Relaxed crystal structures

Na2Mg3Br8 (R-3m), relaxed in r2SCAN:
{"group": "R-3m", "cell": {"a": 7.808, "c": 20.851}, "sites": [["Na", "6c", 0, 0, 0.3388], ["Mg", "9d", 0.5, 0, 0.5], ["Br", "6c", 0, 0, 0.0953], ["Br", "18h", 0.1603, 0.8397, 0.2393]]}

Li4Sn3Se8 (R-3m), relaxed in r2SCAN:
{"group": "R-3m", "cell": {"a": 7.771, "c": 20.272}, "sites": [["Li", "3a", 0, 0, 0], ["Li", "3b", 0, 0, 0.5], ["Li", "6c", 0, 0, 0.3683], ["Sn", "9d", 0.5, 0, 0.5], ["Se", "6c", 0, 0, 0.2432], ["Se", "18h", 0.1602, 0.8398, 0.0897]]}

Li4Sn3Se8 (C2/m), relaxed in r2SCAN:
{"group": "C2/m", "cell": {"a": 13.328, "b": 7.784, "c": 7.913, "beta": 124.92}, "sites": [["Li", "2a", 0, 0, 0], ["Li", "4e", 0.25, 0.25, 0], ["Li", "2d", 0, 0.5, 0.5], ["Sn", "2c", 0, 0, 0.5], ["Sn", "4f", 0.25, 0.25, 0.5], ["Se", "4i", 0.2521, 0, 0.7523], ["Se", "4i", 0.2511, 0, 0.2619], ["Se", "8j", 0.0057, 0.2434, 0.2649]]}

TlThN (P4/nmm), relaxed in r2SCAN:
{"group": "P4/nmm", "origin": 2, "cell": {"a": 4.085, "c": 8.526}, "sites": [["Tl", "2c", 0.25, 0.25, 0.4051], ["Th", "2c", 0.25, 0.25, 0.8663], ["N", "2a", 0.75, 0.25, 0]]}
